Relaxed structures: Pnnm Bi2O2S(110) on R-3m KLaS2(0001)

2 cells of Bi2O2S(110) on 6 of KLaS2(0001), with [001] along [1-100]; the film is strained by +2.2% and −3.5% in the plane and +1.0% along its normal. The learned potential PET-MAD placed the film on the substrate, for up to three pairs of terminations. DFT then relaxed up to 6 Å on each side of the interface, with the rest of the substrate held and the rest of the film rigid, and the same atoms of each slab alone.

The interface (48 Bi, 18 K, 18 La, 48 O and 60 S atoms), relaxed in r2SCAN+rVV10:
192
Lattice="-6.4079 -3.6996 0 6.4079 -11.0988 0 0 0 57.6" pbc="T T F"
K 2.102 -11.118 7.099
K -0.034 -7.419 7.099
K -2.17 -3.719 7.099
S 2.099 -8.652 8.835
S -0.037 -4.953 8.835
S -2.173 -1.253 8.835
S 0.023 -12.318 8.909
S -2.113 -8.618 8.909
S -4.249 -4.918 8.909
La 4.289 -9.857 10.361
La 2.153 -6.157 10.361
La 0.017 -2.457 10.361
La 2.115 -13.576 10.457
La -0.021 -9.876 10.457
La -2.157 -6.176 10.457
S 4.244 -7.415 11.948
S 2.108 -3.716 11.948
S -0.028 -0.016 11.948
S 2.162 -11.082 11.954
S 0.026 -7.382 11.954
S -2.11 -3.683 11.954
K 0 -12.332 14.004
K -2.136 -8.632 14.004
K 2.136 -8.632 14.004
K -4.272 -4.933 14.004
K 0 -4.933 14.004
K -2.136 -1.233 14.004
S 0 -9.866 16.097
S 4.272 -9.866 16.097
S -2.136 -6.166 16.097
S 2.136 -6.166 16.097
S -4.272 -2.466 16.097
S 0 -2.466 16.097
La 2.136 -11.099 17.635
La 0 -7.399 17.635
La 4.272 -7.399 17.635
La -2.136 -3.7 17.635
La 2.136 -3.7 17.635
La 0 0 17.635
S 0 -12.332 19.172
S -2.136 -8.632 19.172
S 2.136 -8.632 19.172
S -4.272 -4.933 19.172
S 0 -4.933 19.172
S -2.136 -1.233 19.172
K 0 -9.866 21.266
K 4.272 -9.866 21.266
K -2.136 -6.166 21.266
K 2.136 -6.166 21.266
K -4.272 -2.466 21.266
K 0 -2.466 21.266
S 0.03 -7.377 23.328
S -4.246 -7.336 23.278
S -2.149 -3.61 23.292
S -0.021 -14.705 23.365
S 2.079 -11.028 23.44
S 4.255 -7.369 23.404
La 0.013 -4.848 24.738
La -4.276 -4.833 24.837
La 4.26 -12.262 24.929
La -2.14 -8.567 24.867
La -0.038 -12.296 25.015
La 2.134 -8.552 24.969
S -2.085 -6.09 26.236
S 0.024 -2.406 26.325
S 4.239 -9.827 26.424
S -0.082 -9.739 26.495
S 2.089 -5.949 26.515
S -4.252 -2.458 26.512
K 2.088 -10.926 28.253
K -4.095 -6.556 28.352
K -0.592 -4.623 28.387
Bi -1.208 -9.012 29.283
Bi 1.952 -7.017 29.404
O 4.154 -7.312 29.595
O 0.918 -9.226 29.664
Bi -3.095 -2.476 29.697
Bi 0.015 -0.422 29.695
O -3.904 -4.475 29.897
O -0.739 -2.574 29.932
S -0.727 -6.499 30.708
S 2.433 -4.663 30.693
S 0.906 -12.795 30.782
S 4.087 -10.922 30.83
O -0.951 -9.643 31.437
O 2.283 -7.822 31.475
Bi 4.488 -7.942 31.683
O 0.575 -1.146 31.721
Bi 1.25 -9.769 31.766
O -2.624 -3.066 31.774
Bi -3.634 -5.006 32.086
Bi -0.411 -3.124 32.066
Bi -1.856 -8.063 32.927
Bi 1.345 -6.188 32.951
O 0.407 -8.332 33.333
O 3.632 -6.485 33.331
Bi 2.893 -12.597 33.424
Bi 6.093 -10.738 33.427
O -4.441 -3.606 33.68
O -1.231 -1.732 33.667
S -1.321 -5.339 34.371
S 1.881 -3.497 34.374
S 0.245 -11.695 34.495
S 3.443 -9.856 34.492
O -1.517 -8.667 35.146
O 1.687 -6.817 35.146
Bi 0.736 -8.869 35.483
Bi 3.94 -7.019 35.483
O -3.189 -2.069 35.559
O 0.015 -0.219 35.559
Bi -4.165 -4.075 36.061
Bi -0.961 -2.225 36.061
Bi -2.402 -7.128 36.527
Bi 0.802 -5.278 36.527
O -0.18 -7.284 37.027
O 3.024 -5.434 37.027
Bi 2.308 -11.583 37.105
Bi 5.512 -9.733 37.105
O 1.352 -13.634 37.441
O 4.556 -11.784 37.441
S -0.389 -10.621 38.148
S 2.815 -8.771 38.148
S -1.991 -4.149 38.151
S 1.213 -2.299 38.151
O -2.128 -7.609 38.862
O 1.076 -5.759 38.862
Bi 0.125 -7.811 39.199
Bi 3.329 -5.961 39.199
O 2.607 -12.109 39.275
O 5.811 -10.26 39.275
Bi -4.777 -3.017 39.778
Bi -1.573 -1.167 39.778
Bi -3.013 -6.069 40.244
Bi 0.191 -4.219 40.244
O -0.791 -6.225 40.743
O 2.413 -4.375 40.743
Bi 1.697 -10.524 40.822
Bi 4.901 -8.675 40.822
O 0.741 -12.575 41.157
O 3.945 -10.726 41.157
S -1 -9.563 41.865
S 2.204 -7.713 41.865
S -2.602 -3.09 41.868
S 0.602 -1.24 41.868
O -2.739 -6.55 42.579
O 0.465 -4.7 42.579
Bi -0.486 -6.753 42.916
Bi 2.718 -4.903 42.916
O 1.996 -11.051 42.992
O 5.2 -9.201 42.992
Bi 1.02 -13.057 43.494
Bi 4.224 -11.207 43.494
Bi -3.625 -5.011 43.961
Bi -0.421 -3.161 43.961
Bi 1.086 -9.466 44.539
Bi 4.29 -7.616 44.539
O -1.402 -5.167 44.46
O 1.802 -3.317 44.46
O 0.13 -11.517 44.874
O 3.334 -9.667 44.874
S -1.611 -8.505 45.582
S 1.593 -6.655 45.582
S -3.213 -2.032 45.584
S -0.009 -0.182 45.584
O -3.345 -5.502 46.34
O -0.141 -3.652 46.34
Bi -1.048 -5.777 46.589
Bi 2.156 -3.927 46.589
O 1.419 -10.051 46.681
O 4.623 -8.201 46.681
Bi 0.493 -12.143 47.043
Bi 3.697 -10.293 47.043
Bi -4.15 -4.108 47.936
Bi -0.946 -2.259 47.936
O -1.94 -4.235 48.249
O 1.264 -2.385 48.249
Bi 0.558 -8.563 48.441
Bi 3.762 -6.714 48.441
O -0.386 -10.624 48.588
O 2.818 -8.774 48.588
S -2.196 -7.483 49.128
S 1.008 -5.633 49.128
S 2.543 -11.993 49.308
S 5.747 -10.143 49.308
O -3.771 -4.764 50.063
O -0.567 -2.915 50.063
Bi -1.535 -4.948 50.257
Bi 1.669 -3.099 50.257
O 0.986 -9.303 50.443
O 4.19 -7.453 50.443
Bi 0.069 -11.428 50.546
Bi 3.273 -9.578 50.546

The strained slab of Pnnm Bi2O2S(110) alone (48 Bi, 48 O and 24 S atoms), relaxed in r2SCAN+rVV10:
120
Lattice="-6.4079 -3.6996 0 6.4079 -11.0988 0 0 0 34.56" pbc="T T F"
Bi -1.478 -8.616 6.723
Bi 1.726 -6.766 6.723
O 0.821 -8.899 6.83
O 4.025 -7.049 6.83
Bi -3.08 -2.14 7.014
Bi 0.125 -0.291 7.014
O -4.031 -4.192 7.204
O -0.828 -2.343 7.205
S -0.722 -6.227 7.918
S 2.482 -4.377 7.917
S 0.829 -12.613 8.131
S 4.033 -10.763 8.131
O -1.002 -9.44 8.673
O 2.202 -7.59 8.672
Bi 1.231 -9.608 8.823
Bi 4.435 -7.758 8.824
O -2.656 -2.875 9.017
O 0.547 -1.026 9.018
Bi -3.66 -4.837 9.291
Bi -0.456 -2.987 9.291
Bi -1.883 -7.911 10.285
Bi 1.321 -6.061 10.285
O 0.411 -8.188 10.602
O 3.615 -6.338 10.602
Bi 2.868 -12.44 10.721
Bi 6.072 -10.59 10.721
O -4.449 -3.469 10.938
O -1.244 -1.619 10.938
S -1.295 -5.234 11.657
S 1.909 -3.384 11.657
S 0.239 -11.589 11.826
S 3.443 -9.739 11.826
O -1.515 -8.55 12.42
O 1.689 -6.701 12.42
Bi 0.738 -8.753 12.757
Bi 3.942 -6.903 12.757
O -3.187 -1.952 12.834
O 0.017 -0.103 12.834
Bi -4.163 -3.959 13.335
Bi -0.96 -2.109 13.335
Bi -2.4 -7.011 13.802
Bi 0.804 -5.161 13.802
O -0.178 -7.167 14.302
O 3.026 -5.317 14.302
Bi 2.31 -11.466 14.38
Bi 5.514 -9.616 14.38
O 1.354 -13.517 14.715
O 4.558 -11.667 14.715
S -0.387 -10.505 15.423
S 2.817 -8.655 15.423
S -1.989 -4.032 15.426
S 1.215 -2.182 15.426
O -2.126 -7.492 16.137
O 1.078 -5.642 16.137
Bi 0.127 -7.694 16.474
Bi 3.331 -5.845 16.474
O 2.609 -11.993 16.55
O 5.813 -10.143 16.55
Bi -4.775 -2.9 17.052
Bi -1.571 -1.05 17.052
Bi -3.011 -5.953 17.519
Bi 0.193 -4.103 17.519
O -0.789 -6.109 18.018
O 2.415 -4.259 18.018
Bi 1.699 -10.408 18.097
Bi 4.903 -8.558 18.097
O 0.743 -12.459 18.432
O 3.947 -10.609 18.432
S -0.998 -9.446 19.14
S 2.206 -7.597 19.14
S -2.6 -2.974 19.142
S 0.604 -1.124 19.142
O -2.737 -6.434 19.854
O 0.467 -4.584 19.854
Bi -0.484 -6.636 20.191
Bi 2.72 -4.786 20.191
O 1.998 -10.934 20.267
O 5.202 -9.085 20.267
Bi 1.022 -12.941 20.769
Bi 4.226 -11.091 20.769
Bi -3.623 -4.894 21.235
Bi -0.418 -3.045 21.235
O -1.4 -5.051 21.735
O 1.804 -3.201 21.735
Bi 1.088 -9.35 21.813
Bi 4.292 -7.5 21.813
O 0.132 -11.401 22.149
O 3.336 -9.551 22.149
S -1.609 -8.388 22.857
S 1.595 -6.538 22.857
S -3.211 -1.915 22.859
S -0.007 -0.066 22.859
O -3.343 -5.385 23.614
O -0.139 -3.535 23.614
Bi -1.046 -5.661 23.864
Bi 2.158 -3.811 23.864
O 1.421 -9.935 23.956
O 4.625 -8.085 23.956
Bi 0.495 -12.027 24.318
Bi 3.699 -10.177 24.318
Bi -4.148 -3.992 25.211
Bi -0.944 -2.142 25.211
O -1.938 -4.118 25.523
O 1.266 -2.268 25.523
Bi 0.56 -8.447 25.715
Bi 3.764 -6.597 25.715
O -0.384 -10.507 25.863
O 2.82 -8.658 25.863
S -2.194 -7.367 26.403
S 1.01 -5.517 26.403
S 2.545 -11.876 26.583
S 5.749 -10.026 26.583
O -3.769 -4.648 27.338
O -0.565 -2.798 27.338
Bi -1.533 -4.832 27.532
Bi 1.671 -2.982 27.532
O 0.988 -9.186 27.718
O 4.192 -7.336 27.718
Bi 0.071 -11.311 27.82
Bi 3.275 -9.461 27.82
